Relaxed structures: FrTlCl3

In FrTlCl3, one Tl atom in 8 (site 1 of 2) was replaced by Ga or Sn. All runs used one cell of 40 atoms, in which the atoms and the lattice relaxed.

FrTlCl3 (Fm-3m), relaxed in r2SCAN (our DFT code):
{"group": "Fm-3m", "cell": {"a": 11.213}, "sites": [["Cl", "24e", 0, 0, 0.2333], ["Fr", "8c", 0.25, 0.25, 0.25], ["Tl", "4a", 0, 0, 0], ["Tl", "4b", 0, 0, 0.5]]}

FrTlCl3 (Fm-3m), relaxed in PBEsol (our DFT code):
{"group": "Fm-3m", "cell": {"a": 11.064}, "sites": [["Cl", "24e", 0, 0, 0.2355], ["Fr", "8c", 0.25, 0.25, 0.25], ["Tl", "4a", 0, 0, 0], ["Tl", "4b", 0, 0, 0.5]]}

FrTlCl3 (Fm-3m), relaxed in HISS (our DFT code):
{"group": "Fm-3m", "cell": {"a": 11.216}, "sites": [["Cl", "24e", 0, 0, 0.2297], ["Fr", "8c", 0.25, 0.25, 0.25], ["Tl", "4a", 0, 0, 0], ["Tl", "4b", 0, 0, 0.5]]}

Ga substituting for Tl (site 1 of 2) in FrTlCl3 (Fm-3m), 1 in 8, relaxed in r2SCAN (our DFT code):
{"group": "Pm-3m", "cell": {"a": 11.14}, "sites": [["Cl", "6e", 0, 0, 0.2154], ["Cl", "6f", 0.2333, 0.5, 0.5], ["Cl", "12h", 0, 0.2656, 0.5], ["Fr", "8g", 0.2465, 0.2465, 0.2465], ["Ga", "1a", 0, 0, 0], ["Tl", "1b", 0.5, 0.5, 0.5], ["Tl", "3c", 0, 0.5, 0.5], ["Tl", "3d", 0, 0, 0.5]]}

Ga substituting for Tl (site 1 of 2) in FrTlCl3 (Fm-3m), 1 in 8, relaxed in PBEsol (our DFT code):
{"group": "Pm-3m", "cell": {"a": 10.996}, "sites": [["Cl", "6e", 0, 0, 0.2176], ["Cl", "6f", 0.2355, 0.5, 0.5], ["Cl", "12h", 0, 0.2634, 0.5], ["Fr", "8g", 0.2465, 0.2465, 0.2465], ["Ga", "1a", 0, 0, 0], ["Tl", "1b", 0.5, 0.5, 0.5], ["Tl", "3c", 0, 0.5, 0.5], ["Tl", "3d", 0, 0, 0.5]]}

Ga substituting for Tl (site 1 of 2) in FrTlCl3 (Fm-3m), 1 in 8, relaxed in HISS (our DFT code):
{"group": "Pm-3m", "cell": {"a": 11.143}, "sites": [["Cl", "6e", 0, 0, 0.2135], ["Cl", "6f", 0.2294, 0.5, 0.5], ["Cl", "12h", 0, 0.2684, 0.5], ["Fr", "8g", 0.246, 0.246, 0.246], ["Ga", "1a", 0, 0, 0], ["Tl", "1b", 0.5, 0.5, 0.5], ["Tl", "3c", 0, 0.5, 0.5], ["Tl", "3d", 0, 0, 0.5]]}

Ga substituting for Tl (site 1 of 2) in FrTlCl3 (Fm-3m), 1 in 8, relaxed in HSE06 (VASP):
{"group": "Pm-3m", "cell": {"a": 11.213}, "sites": [["Cl", "6e", 0, 0, 0.2137], ["Cl", "6f", 0.2301, 0.5, 0.5], ["Cl", "12h", 0, 0.268, 0.5], ["Fr", "8g", 0.2462, 0.2462, 0.2462], ["Ga", "1a", 0, 0, 0], ["Tl", "1b", 0.5, 0.5, 0.5], ["Tl", "3c", 0, 0.5, 0.5], ["Tl", "3d", 0, 0, 0.5]]}

Sn substituting for Tl (site 1 of 2) in FrTlCl3 (Fm-3m), 1 in 8, relaxed in r2SCAN (our DFT code):
{"group": "Pm-3m", "cell": {"a": 11.206}, "sites": [["Cl", "6e", 0, 0, 0.2227], ["Cl", "6f", 0.2369, 0.5, 0.5], ["Cl", "12h", 0, 0.263, 0.5], ["Fr", "8g", 0.2572, 0.2572, 0.2572], ["Sn", "1a", 0, 0, 0], ["Tl", "1b", 0.5, 0.5, 0.5], ["Tl", "3c", 0, 0.5, 0.5], ["Tl", "3d", 0, 0, 0.5]]}

Sn substituting for Tl (site 1 of 2) in FrTlCl3 (Fm-3m), 1 in 8, relaxed in PBEsol (our DFT code):
{"group": "Pm-3m", "cell": {"a": 11.06}, "sites": [["Cl", "6e", 0, 0, 0.226], ["Cl", "6f", 0.2397, 0.5, 0.5], ["Cl", "12h", 0, 0.2606, 0.5], ["Fr", "8g", 0.2577, 0.2577, 0.2577], ["Sn", "1a", 0, 0, 0], ["Tl", "1b", 0.5, 0.5, 0.5], ["Tl", "3c", 0, 0.5, 0.5], ["Tl", "3d", 0, 0, 0.5]]}
